Relaxed surfaces of Ca5Ge3O (I4/mcm)

Miller indices refer to the conventional cell with roughly a = 7.8 Å, c = 14.8 Å. A slab's termination, or an adsorbate's site, needn't be the most stable one. Unless it was free, the lattice is the bulk crystal's, which may come from another functional.

A (100) slab (20 Ca, 12 Ge and 4 O atoms), relaxed in RPBE with the first 12 atoms held:
36
Lattice="7.8991 0 0 0 14.9723 0 0 0 21.4311" pbc="T T F"
Ge 4.848 0 9.639
Ge 3.051 7.486 9.639
Ca 2.719 2.368 9.972
Ca 5.18 5.118 9.972
Ca 5.18 9.854 9.972
Ca 2.719 12.604 9.972
Ca 6.668 2.368 11.46
Ca 1.231 5.118 11.46
Ca 1.231 9.854 11.46
Ca 6.668 12.604 11.46
Ge 0.898 0 11.792
Ge 7.001 7.486 11.792
Ge 3.272 0 7.706
Ca 5.391 2.443 7.692
Ca 2.508 5.043 7.692
Ge 4.628 7.486 7.706
Ca 2.508 9.929 7.692
Ca 5.391 12.529 7.692
O 3.95 3.743 8.605
O 3.95 11.229 8.605
Ca 0.222 0 8.794
Ca 7.677 7.486 8.794
Ge 0 3.743 8.877
Ge 0 11.229 8.877
Ca 4.171 0 12.637
Ge 3.95 3.743 12.554
Ca 3.728 7.486 12.637
Ge 3.95 11.229 12.554
O 0 3.743 12.826
O 0 11.229 12.826
Ge 7.221 0 13.725
Ca 1.441 2.443 13.739
Ca 6.458 5.043 13.739
Ge 0.678 7.486 13.725
Ca 6.458 9.929 13.739
Ca 1.441 12.529 13.739

A (100) slab with N added as an adsorbate (20 Ca, 12 Ge, 1 N and 4 O atoms, net moment 1.4 μB), relaxed in RPBE with the first 18 atoms held:
37
Lattice="7.8991 0 0 0 14.9723 0 0 0 21.4311" pbc="T T F"
Ca 5.391 2.443 6.442
Ca 2.508 5.043 6.442
Ca 2.508 9.929 6.442
Ca 5.391 12.529 6.442
Ge 3.272 0 6.456
Ge 4.628 7.486 6.456
O 3.95 3.743 7.355
O 3.95 11.229 7.355
Ca 0.222 0 7.544
Ca 7.677 7.486 7.544
Ge 0 3.743 7.627
Ge 0 11.229 7.627
Ge 4.848 0 8.389
Ge 3.051 7.486 8.389
Ca 2.719 2.368 8.722
Ca 5.18 5.118 8.722
Ca 5.18 9.854 8.722
Ca 2.719 12.604 8.722
Ca 6.752 2.328 10.246
Ca 6.752 12.644 10.246
Ca 1.156 5.161 10.285
Ca 1.156 9.811 10.285
Ge 6.794 7.486 10.396
Ge 1.178 0 10.542
Ge 3.93 3.718 11.273
Ge 3.93 11.255 11.273
Ca 4.232 0 11.422
O 7.893 3.734 11.6
Ca 3.913 7.486 11.592
O 7.893 11.239 11.6
N 6.083 7.486 12.328
Ge 7.362 0 12.383
Ca 1.47 2.488 12.53
Ca 6.364 5.066 12.497
Ge 0.289 7.486 12.526
Ca 6.364 9.907 12.497
Ca 1.47 12.484 12.53

A (100) slab (20 Ca, 12 Ge and 4 O atoms), relaxed in RPBE with the first 18 atoms held:
36
Lattice="7.8991 0 0 0 14.9723 0 0 0 21.4311" pbc="T T F"
Ca 5.391 2.443 6.442
Ca 2.508 5.043 6.442
Ca 2.508 9.929 6.442
Ca 5.391 12.529 6.442
Ge 3.272 0 6.456
Ge 4.628 7.486 6.456
O 3.95 3.743 7.355
O 3.95 11.229 7.355
Ca 0.222 0 7.544
Ca 7.677 7.486 7.544
Ge 0 3.743 7.627
Ge 0 11.229 7.627
Ge 4.848 0 8.389
Ge 3.051 7.486 8.389
Ca 2.719 2.368 8.722
Ca 5.18 5.118 8.722
Ca 5.18 9.854 8.722
Ca 2.719 12.604 8.722
Ca 6.763 2.315 10.236
Ca 1.14 5.172 10.234
Ca 1.14 9.8 10.234
Ca 6.763 12.658 10.236
Ge 1.191 0 10.534
Ge 6.71 7.486 10.535
Ge 3.951 3.748 11.284
Ge 3.951 11.224 11.284
Ca 4.248 0 11.41
Ca 3.655 7.486 11.419
O 0.002 3.742 11.606
O 0.002 11.23 11.606
Ge 7.373 0 12.386
Ge 0.532 7.486 12.383
Ca 1.499 2.482 12.51
Ca 6.412 5.005 12.517
Ca 6.412 9.967 12.517
Ca 1.499 12.491 12.51
